Relaxed structures from a DFT study of an O vacancy holding one H in amorphous In-Hf oxide (In:Hf = 5:1)

They can include metastable forms and reference structures, such as a clean host or a free molecule. Learned potentials proposed many of the starting structures, and made any amorphous part.

A periodic cell (HHf10In50O94, charge +1), relaxed in r2SCAN:
155
Lattice="12.6233 0 0 0 12.6233 0 0 0 12.6233" pbc="T T T"
O 3.024 0.132 0.074
O 11.813 7.257 0.069
In 7.535 8.884 0.143
O 2.445 4.139 0.243
O 3.444 7.05 0.244
O 9.95 5.272 0.263
O 3.959 10.082 0.259
In 7.902 5.628 0.429
In 1.372 7.006 0.472
O 10.79 10.297 0.462
In 11.624 12.272 0.476
In 3.142 2.213 0.629
In 10.283 3.004 0.833
O 5.64 5.042 0.785
Hf 6.219 2.918 0.913
In 7.767 12.227 1.025
In 2.143 10.949 1.086
O 1.13 1.853 1.189
In 0.615 3.896 1.208
O 9.082 7.836 1.331
O 1.101 9.025 1.332
O 8.319 3.117 1.358
O 8.203 10.316 1.614
O 6.125 8.132 1.685
O 5.721 11.731 1.734
O 10.999 1.17 1.833
In 4.682 6.516 1.84
O 4.704 1.768 1.879
O 1.05 5.778 2.146
In 10.52 6.284 2.056
O 0.423 11.648 2.106
O 11.391 4.075 2.258
Hf 9.933 9.444 2.268
In 4.951 9.799 2.289
O 8.275 5.783 2.529
O 6.294 3.409 2.924
O 3.32 10.948 2.899
O 8.245 0.149 2.955
In 0.52 0.873 2.998
O 11.312 7.986 2.985
In 4.43 0.202 3.216
O 3.372 7.37 3.24
In 0.346 9.461 3.253
In 8.208 3.947 3.475
In 7.411 7.495 3.511
O 11.04 10.561 3.565
In 10.046 0.686 3.722
O 0.642 2.789 3.9
O 5.668 6.173 3.907
O 2.44 0.718 4.008
O 3.083 4.267 3.985
Hf 1.955 6.019 3.985
O 8.641 9.189 3.967
O 10.454 5.588 4.183
O 5.772 9.107 4.185
In 7.718 11.157 4.185
O 9.69 2.71 4.38
Hf 11.581 3.904 4.369
In 5.222 4.07 4.565
O 5.825 12.118 4.624
O 11.861 0.391 4.739
O 0.959 7.837 4.707
Hf 2.376 2.619 5.032
O 0.395 5.195 4.956
Hf 4.538 7.565 5.034
O 4.389 2.17 5.111
O 0.673 10.402 5.149
In 11.634 7.023 5.16
O 9.468 11.938 5.309
O 7.393 4.082 5.45
O 7.914 6.959 5.596
O 3.056 6.372 5.709
Hf 11.183 10.832 5.662
In 1.93 11.931 5.682
O 3.695 9.224 5.835
O 10.871 8.799 5.906
In 5.312 10.53 5.954
O 7.408 10.439 6.203
O 11.447 3.299 6.305
In 8.686 8.782 6.288
O 1.436 1.21 6.41
O 3.848 12.11 6.433
In 5.383 0.968 6.483
In 8.79 2.698 6.478
In 1.765 8.777 6.544
O 7.38 1.131 6.637
O 5.158 4.64 6.682
In 11.853 1.241 6.794
Hf 6.924 5.654 6.847
O 5.544 7.272 6.8
O 2.195 3.598 6.872
O 11.816 6.183 7.131
O 12.163 11.803 7.204
In 8.577 12.14 7.363
O 9.843 10.401 7.463
O 9.888 1.253 7.552
In 0.174 4.341 7.584
In 3.381 5.339 7.585
O 2.207 10.67 7.606
O 8.673 4.434 7.724
O 5.691 11.509 7.924
O 2.758 7.529 8.089
O 9.199 7.645 8.1
O 0.305 8.873 8.127
O 4.12 1.344 8.265
In 2.089 1.882 8.342
In 10.223 5.783 8.351
O 0.045 2.251 8.546
In 10.877 8.842 8.539
In 4.76 8.159 8.557
Hf 3.749 11.715 8.591
In 0.5 10.931 8.837
O 1.646 5.223 8.855
O 6.786 5.848 8.921
O 6.676 8.891 8.973
In 1.048 7.22 9.438
O 1.89 12.448 9.4
O 6.956 2.3 9.543
O 11.503 4.481 9.497
O 8.289 11.935 9.573
In 7.874 4.184 9.731
O 4.138 9.968 9.666
O 4.215 4.348 9.811
O 11.536 7.215 9.839
In 6.431 10.777 9.769
In 7.925 7.482 9.875
In 4.881 2.181 10.065
O 11.493 10.238 10.123
In 11.495 2.514 10.257
O 9.293 5.743 10.307
O 4.422 7.141 10.332
O 4.911 12.539 10.345
O 2.297 2.299 10.458
H 9.562 2.378 10.565
In 8.086 1.07 10.787
In 2.291 4.386 10.781
O 8.857 8.994 11.043
In 9.636 10.86 10.963
O 1.5 8.483 11.097
In 5.354 5.525 11.244
In 1.448 0.498 11.324
O 12.011 0.822 11.323
O 0.816 5.773 11.346
Hf 11.279 5.752 11.322
In 3.584 8.666 11.435
O 7.115 4.171 11.667
O 6.974 7.033 11.775
O 6.703 10.712 11.856
O 4.785 2.742 12.043
In 12.358 9.279 12.036
O 11.784 3.665 12.098
O 0.738 11.222 12.06
O 9.377 12.554 12.161
In 4.986 11.982 12.358
O 6.826 1.089 12.516

A periodic cell (HHf10In50O94, charge +1), relaxed in HSE06:
155
Lattice="12.6233 0 0 0 12.6233 0 0 0 12.6233" pbc="T T T"
O 3.012 0.135 0.083
In 7.544 8.872 0.129
O 2.459 4.107 0.223
O 3.438 7.068 0.248
O 9.973 5.321 0.285
O 3.93 10.079 0.255
In 7.914 5.597 0.43
In 1.37 7.032 0.451
O 10.819 10.312 0.455
In 11.63 12.286 0.49
In 3.143 2.201 0.664
O 5.627 5.041 0.788
Hf 6.219 2.912 0.925
In 10.29 3.027 0.876
In 7.77 12.21 1.005
In 2.125 10.953 1.098
In 0.625 3.924 1.178
O 1.152 1.908 1.272
O 9.093 7.842 1.327
O 8.326 3.216 1.365
O 1.099 9.041 1.359
O 8.229 10.308 1.548
O 6.115 8.149 1.674
O 5.722 11.73 1.697
O 10.959 1.187 1.828
In 4.686 6.533 1.826
O 4.7 1.774 1.92
O 1.09 5.787 2.103
In 10.458 6.271 2.111
O 0.419 11.715 2.073
Hf 9.94 9.439 2.241
O 11.419 4.092 2.275
In 4.955 9.811 2.27
O 8.24 5.817 2.535
O 8.268 0.107 2.933
O 6.297 3.414 2.943
O 3.336 10.96 2.873
In 0.531 0.888 3.027
O 11.302 7.954 2.977
In 4.433 0.185 3.204
O 3.377 7.362 3.229
In 0.339 9.411 3.271
In 8.188 3.993 3.499
In 7.385 7.528 3.514
O 11.08 10.516 3.555
In 10.03 0.713 3.723
O 5.659 6.181 3.91
O 8.627 9.213 3.935
O 2.453 0.71 4.035
O 0.628 2.773 3.972
O 3.066 4.267 4.016
Hf 1.95 6.021 3.958
O 10.405 5.573 4.209
O 5.76 9.106 4.166
In 7.724 11.167 4.197
O 9.654 2.723 4.391
Hf 11.57 3.9 4.385
In 5.204 4.076 4.564
O 5.82 12.101 4.606
O 11.838 0.393 4.727
O 0.949 7.843 4.711
O 0.358 5.235 4.883
Hf 4.53 7.578 5.019
Hf 2.37 2.608 5.061
O 0.69 10.415 5.137
O 4.389 2.199 5.163
In 11.625 7.003 5.164
O 9.473 11.927 5.286
O 7.367 4.094 5.467
O 7.887 6.993 5.598
Hf 11.192 10.827 5.635
O 3.023 6.407 5.689
In 1.952 11.924 5.693
O 3.696 9.245 5.813
O 10.868 8.784 5.892
In 5.319 10.533 5.953
O 7.41 10.435 6.196
O 11.487 3.287 6.311
In 8.697 8.788 6.285
O 1.441 1.189 6.434
O 3.864 12.111 6.447
In 5.365 0.976 6.502
In 8.742 2.691 6.482
In 1.782 8.777 6.536
O 7.356 1.111 6.655
O 5.122 4.683 6.676
In 11.851 1.238 6.787
Hf 6.901 5.677 6.842
O 5.521 7.293 6.798
O 2.16 3.596 6.889
O 11.795 6.126 7.115
O 12.149 11.802 7.19
In 8.594 12.133 7.349
O 9.849 10.39 7.441
O 9.874 1.246 7.487
In 3.328 5.366 7.521
In 0.155 4.312 7.644
O 2.211 10.669 7.594
O 8.666 4.424 7.726
O 5.684 11.467 7.936
O 2.765 7.527 8.086
O 9.215 7.645 8.1
O 0.315 8.865 8.107
O 4.118 1.343 8.291
In 2.079 1.863 8.356
In 10.217 5.771 8.355
In 10.894 8.831 8.512
O 0.028 2.223 8.564
In 4.768 8.144 8.576
Hf 3.76 11.703 8.606
In 0.497 10.927 8.796
O 1.664 5.228 8.86
O 6.803 5.859 8.905
O 6.676 8.871 8.993
In 1.058 7.22 9.435
O 1.881 12.424 9.394
O 11.505 4.468 9.51
O 6.969 2.3 9.572
O 8.295 11.928 9.558
In 7.858 4.194 9.727
O 4.13 9.95 9.666
O 11.552 7.193 9.795
In 6.452 10.758 9.762
O 4.244 4.322 9.903
In 7.941 7.477 9.877
In 4.897 2.179 10.087
O 11.5 10.234 10.092
In 11.523 2.515 10.297
O 9.297 5.735 10.301
O 2.262 2.293 10.446
O 4.448 7.149 10.352
O 4.902 12.529 10.352
H 9.592 2.349 10.547
In 8.109 1.059 10.784
In 2.307 4.373 10.783
In 9.653 10.848 10.946
O 8.847 9.006 11.031
O 1.512 8.467 11.09
In 1.469 0.471 11.311
In 5.361 5.537 11.271
Hf 11.295 5.774 11.323
O 12.054 0.844 11.377
O 0.822 5.746 11.355
In 3.584 8.666 11.432
O 7.104 4.186 11.658
O 7.006 7.019 11.785
O 6.671 10.692 11.838
In 12.377 9.308 12.018
O 4.799 2.649 12.079
O 11.761 3.674 12.121
O 0.757 11.21 12.052
O 9.384 12.524 12.128
In 4.956 11.941 12.342
O 6.913 1.127 12.541
O 11.847 7.314 12.619

A periodic cell (Hf10In50O95), relaxed in r2SCAN:
155
Lattice="12.6233 0 0 0 12.6233 0 0 0 12.6233" pbc="T T T"
O 3.023 0.137 0.072
O 11.825 7.258 0.082
O 9.923 5.296 0.227
In 7.534 8.882 0.158
O 2.408 4.162 0.267
O 3.402 7.125 0.295
O 3.962 10.101 0.266
In 7.86 5.623 0.462
In 1.355 6.991 0.519
O 10.806 10.265 0.495
In 11.588 12.273 0.471
In 3.128 2.234 0.61
In 10.194 3.029 0.586
O 5.641 5.04 0.803
Hf 6.197 2.936 0.92
In 7.757 12.209 1.038
In 2.143 10.96 1.088
O 1.126 1.829 1.169
In 0.567 3.863 1.239
O 9.079 7.826 1.335
O 1.103 9.028 1.333
O 8.28 3.166 1.353
O 6.122 8.127 1.702
O 8.191 10.303 1.659
O 5.712 11.728 1.749
O 10.975 1.185 1.792
In 4.674 6.511 1.824
O 4.675 1.779 1.878
In 10.511 6.254 2.046
O 0.424 11.625 2.135
O 11.293 4.02 2.215
O 1.005 5.757 2.181
Hf 9.936 9.422 2.271
In 4.945 9.791 2.3
O 8.274 5.783 2.556
O 3.317 10.943 2.913
O 8.236 0.153 2.962
In 0.512 0.868 2.982
O 6.288 3.373 2.956
O 11.316 7.969 2.983
In 4.427 0.206 3.216
In 0.342 9.481 3.247
O 3.384 7.344 3.266
In 8.212 3.92 3.462
In 7.403 7.474 3.547
O 11.029 10.548 3.578
In 10.05 0.699 3.689
O 0.648 2.802 3.851
O 5.671 6.157 3.928
O 2.43 0.717 4.007
O 3.092 4.263 3.989
Hf 1.956 6.006 4.001
O 8.64 9.16 3.992
O 10.466 5.588 4.177
O 5.762 9.086 4.206
In 7.731 11.152 4.188
Hf 11.568 3.894 4.328
O 9.686 2.702 4.394
In 5.234 4.065 4.587
O 5.828 12.112 4.62
O 11.859 0.403 4.728
O 0.97 7.838 4.705
Hf 2.371 2.619 5.024
O 0.394 5.176 4.962
O 4.381 2.163 5.115
In 11.641 7.031 5.141
Hf 4.551 7.529 5.067
O 0.676 10.403 5.153
O 9.472 11.95 5.306
O 7.413 4.085 5.472
O 3.058 6.344 5.729
O 7.891 6.937 5.654
Hf 11.179 10.838 5.667
In 1.92 11.944 5.692
O 10.87 8.803 5.909
O 3.724 9.193 5.889
In 5.314 10.531 5.952
O 7.411 10.438 6.206
O 11.455 3.302 6.277
In 8.685 8.774 6.29
O 1.434 1.22 6.414
O 3.849 12.111 6.429
In 5.381 0.968 6.489
In 8.793 2.702 6.489
In 1.764 8.787 6.543
O 7.379 1.128 6.627
O 5.176 4.596 6.711
In 11.848 1.251 6.795
O 2.205 3.593 6.863
Hf 6.932 5.609 6.927
O 5.527 7.208 6.858
O 11.817 6.21 7.111
O 12.173 11.813 7.203
In 8.575 12.147 7.371
O 9.848 10.413 7.461
O 9.886 1.258 7.564
In 0.179 4.362 7.554
In 3.398 5.317 7.612
O 2.213 10.686 7.608
O 8.699 4.422 7.768
O 5.691 11.509 7.925
O 2.749 7.543 8.088
O 9.199 7.662 8.105
O 0.305 8.897 8.107
O 4.113 1.345 8.272
In 10.236 5.806 8.34
In 2.081 1.906 8.359
O 0.034 2.269 8.533
In 10.889 8.854 8.531
In 4.736 8.183 8.565
Hf 3.75 11.728 8.598
O 1.647 5.224 8.838
In 0.51 10.937 8.847
O 6.813 5.764 9.029
O 6.666 8.881 8.999
In 1.071 7.242 9.445
O 1.891 12.459 9.417
O 6.984 2.277 9.545
O 11.539 4.534 9.472
O 8.29 11.933 9.577
O 4.141 9.982 9.675
O 4.188 4.332 9.753
O 11.563 7.263 9.84
In 6.428 10.782 9.781
In 8.121 4.059 9.864
In 7.941 7.472 9.888
In 4.937 2.186 10.048
O 11.493 10.256 10.121
In 11.532 2.573 10.277
O 9.347 5.81 10.308
O 4.39 7.137 10.336
O 4.919 12.537 10.344
O 2.242 2.329 10.472
In 8.116 1.073 10.835
In 2.296 4.416 10.798
In 9.629 10.848 10.942
O 9.523 2.654 10.976
In 5.478 5.515 11.042
O 1.503 8.607 11.029
O 8.858 8.989 11.059
In 1.427 0.52 11.342
O 12.002 0.857 11.341
Hf 11.3 5.783 11.311
O 0.887 5.89 11.301
In 3.569 8.675 11.45
O 7.073 4.192 11.663
O 6.976 7.045 11.785
O 6.702 10.711 11.873
O 4.77 2.736 12.025
In 12.372 9.288 12.036
O 11.906 3.789 12.085
O 0.712 11.251 12.087
O 9.371 12.481 12.195
In 4.991 12.006 12.367
O 6.808 1.079 12.544

A periodic cell (Hf10In50O95), relaxed in HSE06:
155
Lattice="12.6233 0 0 0 12.6233 0 0 0 12.6233" pbc="T T T"
O 11.852 7.312 0.012
O 3.01 0.142 0.076
In 7.541 8.871 0.145
O 2.424 4.134 0.24
O 9.931 5.328 0.246
O 3.397 7.15 0.299
O 3.933 10.103 0.26
In 7.855 5.592 0.464
In 1.353 7.025 0.486
O 10.83 10.284 0.493
In 11.595 12.291 0.49
In 3.128 2.223 0.632
In 10.198 3.05 0.621
O 5.658 5.026 0.838
Hf 6.192 2.929 0.94
In 7.759 12.189 1.02
In 2.122 10.966 1.098
In 0.582 3.897 1.214
O 1.147 1.887 1.251
O 9.09 7.829 1.329
O 8.279 3.25 1.355
O 1.097 9.048 1.363
O 8.213 10.291 1.6
O 6.111 8.14 1.692
O 5.711 11.722 1.719
O 10.919 1.213 1.77
In 4.681 6.522 1.796
O 4.665 1.784 1.913
O 1.062 5.771 2.131
In 10.449 6.237 2.093
O 0.412 11.698 2.096
O 11.322 4.042 2.227
Hf 9.941 9.414 2.247
In 4.944 9.798 2.282
O 8.242 5.813 2.565
O 8.261 0.106 2.941
O 3.328 10.953 2.886
In 0.534 0.886 3.014
O 6.299 3.35 2.991
O 11.304 7.931 2.976
In 4.431 0.188 3.203
O 3.403 7.33 3.254
In 0.337 9.429 3.269
In 8.192 3.964 3.489
In 7.378 7.5 3.555
O 11.07 10.5 3.569
In 10.036 0.731 3.682
O 0.64 2.789 3.924
O 5.673 6.158 3.948
O 2.449 0.71 4.036
O 3.08 4.262 4.021
Hf 1.958 6.009 3.973
O 8.626 9.181 3.965
O 10.413 5.571 4.204
O 5.748 9.082 4.19
In 7.739 11.16 4.201
Hf 11.557 3.894 4.34
O 9.652 2.715 4.404
In 5.221 4.07 4.591
O 5.824 12.094 4.602
O 11.836 0.411 4.71
O 0.965 7.847 4.709
O 0.355 5.223 4.876
Hf 2.369 2.61 5.055
In 11.632 7.01 5.139
Hf 4.547 7.534 5.058
O 0.693 10.42 5.14
O 4.383 2.191 5.17
O 9.479 11.941 5.283
O 7.396 4.098 5.496
Hf 11.187 10.834 5.64
O 3.032 6.372 5.715
O 7.87 6.969 5.662
In 1.943 11.937 5.704
O 10.87 8.787 5.897
O 3.731 9.205 5.884
In 5.322 10.533 5.95
O 7.415 10.434 6.201
O 11.499 3.293 6.279
In 8.697 8.78 6.285
O 1.438 1.199 6.437
O 3.867 12.11 6.441
In 5.365 0.973 6.507
In 8.745 2.698 6.495
In 1.781 8.783 6.54
O 7.356 1.109 6.648
O 5.148 4.637 6.711
In 11.847 1.252 6.785
O 2.17 3.59 6.881
Hf 6.914 5.631 6.931
O 5.512 7.229 6.863
O 11.799 6.153 7.091
O 12.156 11.816 7.185
O 9.855 10.403 7.439
In 8.595 12.143 7.358
O 9.874 1.255 7.502
In 0.159 4.333 7.615
In 3.355 5.334 7.566
O 2.213 10.689 7.594
O 8.694 4.414 7.78
O 5.682 11.463 7.938
O 2.749 7.54 8.089
O 9.213 7.665 8.106
O 0.317 8.896 8.095
O 4.109 1.34 8.298
In 10.235 5.801 8.343
In 2.071 1.888 8.372
In 10.906 8.844 8.504
O 0.015 2.241 8.553
In 4.735 8.18 8.576
Hf 3.758 11.717 8.611
O 1.66 5.226 8.842
In 0.502 10.94 8.802
O 6.823 5.776 9.03
O 6.66 8.863 9.03
O 1.879 12.436 9.41
O 11.533 4.518 9.483
In 1.08 7.237 9.452
O 6.996 2.272 9.572
O 8.297 11.931 9.565
O 4.123 9.966 9.676
O 4.205 4.306 9.798
O 11.576 7.238 9.792
In 6.448 10.769 9.778
In 8.143 4.048 9.873
In 7.962 7.475 9.891
In 4.955 2.182 10.065
O 11.497 10.255 10.091
In 11.551 2.574 10.317
O 9.356 5.808 10.304
O 4.4 7.144 10.343
O 4.914 12.524 10.352
O 2.205 2.323 10.462
In 8.132 1.068 10.845
In 2.315 4.405 10.795
In 9.643 10.845 10.919
O 9.534 2.646 10.976
In 5.516 5.531 10.979
O 8.851 9.006 11.049
O 1.51 8.573 11.05
In 1.443 0.494 11.325
Hf 11.311 5.801 11.313
O 0.892 5.865 11.299
O 12.039 0.877 11.391
In 3.571 8.677 11.448
O 7.06 4.21 11.64
O 7.002 7.035 11.789
O 6.672 10.691 11.859
In 12.382 9.319 12.022
O 4.782 2.663 12.051
O 11.887 3.802 12.105
O 0.727 11.241 12.077
O 9.37 12.456 12.165
In 4.966 11.973 12.355
O 6.866 1.101 12.571

A periodic cell (HHf10In50O94, charge -1), relaxed in r2SCAN:
155
Lattice="12.6233 0 0 0 12.6233 0 0 0 12.6233" pbc="T T T"
O 3.011 0.12 0.038
O 11.837 7.24 0.046
In 7.601 8.894 0.12
O 2.407 4.138 0.201
O 9.942 5.332 0.217
O 3.425 7.079 0.221
O 3.958 10.087 0.238
In 11.409 12.319 0.306
In 7.864 5.598 0.445
In 1.369 6.973 0.501
In 3.141 2.216 0.576
O 10.895 10.266 0.65
In 10.19 3.141 0.685
O 5.598 5.044 0.755
Hf 6.222 2.92 0.891
In 7.789 12.2 0.91
O 1.135 1.799 1.117
In 0.555 3.834 1.122
In 2.165 10.945 1.099
O 8.208 3.479 1.35
O 9.147 7.892 1.292
O 1.137 8.978 1.289
O 5.747 11.793 1.649
O 6.137 8.141 1.655
O 8.158 10.31 1.672
O 4.69 1.776 1.843
In 4.684 6.54 1.803
O 11.18 0.937 1.965
In 10.517 6.331 1.999
O 1.001 5.711 2.128
O 11.342 3.973 2.195
In 5.042 9.842 2.236
Hf 9.948 9.473 2.297
O 0.664 11.444 2.409
O 8.247 5.902 2.542
O 8.292 0.145 2.863
In 0.497 0.788 2.944
O 6.266 3.375 2.945
O 3.437 10.95 2.895
O 11.321 7.994 3
In 4.44 0.227 3.189
O 3.347 7.324 3.211
In 0.364 9.486 3.252
In 8.175 4.033 3.455
In 7.378 7.541 3.538
O 11.039 10.539 3.648
In 10.068 0.656 3.728
O 0.608 2.722 3.873
O 5.647 6.171 3.9
O 2.439 0.718 3.983
O 3.054 4.242 3.972
Hf 1.925 5.984 3.956
O 8.638 9.192 4.011
O 10.461 5.575 4.095
In 7.729 11.174 4.121
O 5.767 9.08 4.163
O 9.656 2.711 4.328
Hf 11.562 3.867 4.304
In 5.192 4.061 4.554
O 5.843 12.112 4.564
O 0.951 7.816 4.668
O 11.866 0.321 4.812
O 0.372 5.156 4.913
Hf 2.335 2.596 5.015
Hf 4.501 7.547 5.008
O 4.36 2.164 5.105
In 11.608 7.029 5.104
O 0.668 10.351 5.24
O 9.44 11.924 5.301
O 7.376 4.112 5.428
O 7.909 6.967 5.608
In 1.92 11.923 5.619
O 3.025 6.354 5.69
Hf 11.184 10.844 5.702
O 3.671 9.232 5.765
In 5.291 10.541 5.893
O 10.864 8.789 5.972
O 11.424 3.284 6.25
O 7.38 10.461 6.17
In 8.654 8.806 6.301
O 1.438 1.179 6.412
In 8.783 2.716 6.419
O 3.836 12.105 6.374
In 5.351 0.979 6.487
In 1.767 8.774 6.512
O 7.348 1.164 6.552
O 5.141 4.644 6.663
In 11.849 1.225 6.796
Hf 6.91 5.661 6.836
O 5.526 7.286 6.773
O 2.167 3.575 6.855
O 11.777 6.177 7.051
O 12.133 11.786 7.282
In 8.508 12.162 7.301
O 9.856 1.249 7.474
O 9.797 10.407 7.519
In 0.135 4.329 7.561
In 3.362 5.322 7.574
O 2.23 10.672 7.608
O 8.659 4.458 7.663
O 5.667 11.534 7.877
O 2.792 7.535 8.069
O 9.182 7.647 8.085
O 0.346 8.858 8.084
O 4.074 1.334 8.247
In 10.21 5.788 8.308
In 2.03 1.869 8.359
In 10.929 8.786 8.43
O 12.61 2.249 8.536
In 4.782 8.177 8.545
Hf 3.726 11.73 8.564
O 1.617 5.233 8.798
O 6.786 5.846 8.911
In 0.539 10.896 8.864
O 6.696 8.923 8.966
O 11.489 4.49 9.415
In 1.085 7.256 9.434
O 6.926 2.305 9.466
O 8.213 12.01 9.47
O 1.888 12.431 9.453
O 4.161 9.989 9.645
In 7.918 4.151 9.696
In 6.395 10.829 9.748
O 4.176 4.367 9.772
O 11.56 7.205 9.763
In 7.931 7.476 9.868
In 4.905 2.182 10.03
In 11.106 2.461 10.087
O 11.524 10.194 10.099
O 9.307 5.751 10.275
O 4.441 7.176 10.325
O 4.912 12.539 10.318
O 2.319 2.299 10.448
In 9.584 10.832 10.569
In 8.38 1.276 10.701
In 2.24 4.385 10.735
O 1.487 8.704 10.96
O 8.892 8.984 11.008
O 11.954 0.884 11.224
In 5.367 5.529 11.178
Hf 11.307 5.748 11.262
O 0.917 5.928 11.254
In 1.363 0.567 11.355
In 3.547 8.685 11.41
O 7.064 4.217 11.592
O 6.995 7.048 11.779
O 6.696 10.702 11.839
O 4.796 2.71 12.012
O 11.883 3.83 11.981
O 9.393 12.273 12.034
In 12.366 9.31 12.09
O 0.633 11.33 12.192
In 4.954 11.968 12.312
O 7.04 1.22 12.482
H 9.765 1.744 12.477

A periodic cell (HHf10In50O94, charge -1), relaxed in HSE06:
155
Lattice="12.6233 0 0 0 12.6233 0 0 0 12.6233" pbc="T T T"
O 3.009 0.105 0.049
In 7.615 8.901 0.096
O 2.406 4.081 0.176
O 9.948 5.364 0.23
O 3.423 7.07 0.207
O 3.942 10.068 0.231
In 11.4 12.336 0.302
In 7.86 5.609 0.443
In 1.365 6.986 0.466
In 3.151 2.189 0.613
In 10.173 3.19 0.676
O 10.913 10.283 0.653
O 5.582 5.05 0.761
Hf 6.231 2.922 0.904
In 7.796 12.211 0.902
In 0.56 3.821 1.1
In 2.167 10.925 1.118
O 1.16 1.805 1.18
O 9.155 7.904 1.275
O 1.131 8.972 1.294
O 8.211 3.536 1.359
O 6.134 8.155 1.645
O 8.175 10.313 1.602
O 5.756 11.806 1.599
In 4.686 6.566 1.789
O 4.688 1.798 1.9
O 11.215 0.861 2.009
In 10.461 6.338 2.027
O 1.038 5.701 2.071
O 11.363 3.946 2.191
In 5.081 9.863 2.216
Hf 9.945 9.481 2.281
O 8.214 5.938 2.542
O 0.737 11.419 2.486
O 8.321 0.106 2.861
O 3.484 10.954 2.865
In 0.509 0.767 2.969
O 6.281 3.395 2.957
O 11.305 7.979 2.987
In 4.446 0.213 3.179
O 3.349 7.321 3.191
In 0.355 9.475 3.262
In 8.171 4.075 3.469
In 7.353 7.566 3.547
In 10.069 0.667 3.739
O 11.052 10.509 3.652
O 0.601 2.698 3.913
Hf 1.915 5.989 3.913
O 5.636 6.182 3.909
O 2.458 0.707 4.012
O 3.037 4.247 3.995
O 8.614 9.218 3.98
O 10.421 5.558 4.085
O 5.754 9.079 4.149
In 7.74 11.191 4.149
O 9.63 2.717 4.338
Hf 11.556 3.856 4.298
In 5.176 4.068 4.544
O 5.842 12.092 4.543
O 0.939 7.832 4.65
O 11.854 0.31 4.827
O 0.332 5.198 4.827
Hf 2.329 2.584 5.031
Hf 4.485 7.566 4.989
O 4.361 2.195 5.148
In 11.601 7.012 5.091
O 0.675 10.358 5.264
O 9.443 11.924 5.3
O 7.356 4.127 5.433
O 7.888 7 5.61
In 1.933 11.921 5.635
O 2.985 6.393 5.66
Hf 11.193 10.842 5.695
O 3.672 9.251 5.762
In 5.297 10.547 5.893
O 10.86 8.77 5.959
O 11.475 3.273 6.238
O 7.383 10.456 6.172
In 8.668 8.814 6.298
O 1.443 1.165 6.434
In 8.729 2.712 6.418
O 3.848 12.107 6.384
In 5.327 0.991 6.509
In 1.77 8.782 6.503
O 7.317 1.147 6.576
O 5.103 4.682 6.653
In 11.84 1.23 6.796
Hf 6.884 5.684 6.824
O 5.498 7.303 6.763
O 2.132 3.576 6.856
O 11.75 6.123 7.024
O 12.108 11.798 7.29
In 8.529 12.165 7.298
O 9.837 1.262 7.426
In 3.302 5.352 7.491
O 9.807 10.397 7.499
In 0.116 4.306 7.601
O 2.227 10.681 7.602
O 8.642 4.45 7.664
O 5.655 11.498 7.884
O 2.787 7.531 8.06
O 9.196 7.651 8.084
O 0.352 8.855 8.076
O 4.072 1.334 8.272
In 10.196 5.777 8.3
In 2.021 1.853 8.368
In 10.94 8.778 8.417
O 12.598 2.233 8.549
In 4.78 8.167 8.55
Hf 3.731 11.719 8.577
O 1.636 5.228 8.794
In 0.529 10.9 8.831
O 6.795 5.871 8.884
O 6.685 8.911 8.973
O 11.473 4.48 9.416
In 1.092 7.249 9.432
O 6.939 2.319 9.504
O 8.229 12.007 9.458
O 1.879 12.404 9.461
O 4.147 9.971 9.643
In 7.88 4.182 9.692
O 11.572 7.183 9.72
In 6.414 10.819 9.732
O 4.209 4.335 9.88
In 7.935 7.482 9.859
In 4.917 2.182 10.053
In 11.133 2.464 10.133
O 11.529 10.197 10.083
O 9.302 5.752 10.264
O 4.456 7.181 10.329
O 4.912 12.523 10.317
O 2.296 2.286 10.433
In 9.597 10.837 10.559
In 8.416 1.293 10.704
In 2.254 4.365 10.732
O 1.491 8.669 10.975
O 8.883 9.002 10.98
In 5.351 5.551 11.22
Hf 11.316 5.767 11.25
O 0.923 5.901 11.241
O 11.994 0.904 11.264
In 1.385 0.541 11.355
In 3.545 8.676 11.401
O 7.052 4.247 11.593
O 7.011 7.056 11.78
O 6.675 10.688 11.809
O 11.861 3.842 11.98
O 9.403 12.275 12.012
O 4.819 2.599 12.053
In 12.381 9.332 12.098
O 0.636 11.335 12.228
In 4.926 11.916 12.285
O 7.142 1.275 12.515
H 9.83 1.704 12.597
O 11.856 7.276 12.603
